Relaxed surfaces of CdSiCu2Te4 (I-42m)

Miller indices refer to the conventional cell with roughly a = 6.1 Å, c = 11.8 Å. A slab's termination, or an adsorbate's site, needn't be the most stable one. Unless it was free, the lattice is the bulk crystal's, which may come from another functional.

A (103) slab (4 Cd, 8 Cu, 4 Si and 16 Te atoms), relaxed in r2SCAN+rVV10 with the first 12 atoms held:
32
Lattice="6.1167 0 0 -3.0583 10.9041 0 0 0 27.3518" pbc="T T F"
Cd 3.058 0.611 11.322
Te 1.407 2.859 11.766
Cu 3.058 4.776 12.148
Te 1.652 6.899 12.397
Si 3.058 8.941 12.974
Te 4.71 0.079 13.551
Cu 0 2.203 13.801
Te 4.465 4.119 14.182
Cd 0 6.368 14.627
Te -1.652 8.617 15.071
Cu 0 10.533 15.453
Te 1.652 1.752 15.702
Te 1.193 3.569 7.539
Te 1.052 8.058 7.972
Cu 2.954 2.091 8.283
Cd 2.483 5.853 8.684
Te 4.884 0.912 9.134
Cu 2.588 9.295 9.411
Si -0.072 3.137 9.69
Te -1.373 5.262 10.272
Cu 0.263 7.347 10.288
Te -1.563 9.168 10.919
Si 3.077 3.776 16.297
Te 1.692 5.859 16.829
Cu 3.162 7.925 17.175
Te 1.469 9.866 17.455
Cd -0.037 1.374 17.97
Cu -0.414 5.559 18.107
Te 4.317 3.492 18.472
Si -0.487 9.665 18.964
Te -1.525 7.476 19.27
Te 1.657 0.648 20.134

A (001) slab (4 Cd, 8 Cu, 4 Si and 16 Te atoms), relaxed in r2SCAN+rVV10 with the first 10 atoms held:
32
Lattice="6.1167 0 0 0 6.1167 0 0 0 37.9489" pbc="T T F"
Si 0 0 16.028
Cd 3.058 3.058 16.028
Te 1.407 1.407 17.617
Te 4.71 4.71 17.617
Cu 3.058 0 18.974
Cu 0 3.058 18.974
Te 4.465 1.652 20.331
Te 1.652 4.465 20.331
Cd 0 0 21.921
Si 3.058 3.058 21.921
Cu 0 3.058 8.45
Te 4.259 1.526 8.5
Te 1.857 4.591 8.5
Cd 0 0 10.062
Si 3.058 3.058 10.149
Te 1.626 1.657 11.725
Te 4.491 4.46 11.725
Cu 3.058 0 13.053
Cu 0 3.058 13.104
Te 4.703 1.401 14.439
Te 1.413 4.715 14.439
Te 1.645 1.657 23.51
Te 4.472 4.46 23.51
Cu 3.058 0 24.845
Cu 0 3.058 24.896
Te 4.684 1.401 26.224
Te 1.432 4.715 26.224
Si 0 0 27.8
Cd 3.058 3.058 27.887
Te 1.201 1.533 29.449
Te 4.916 4.584 29.449
Cu 3.058 0 29.499
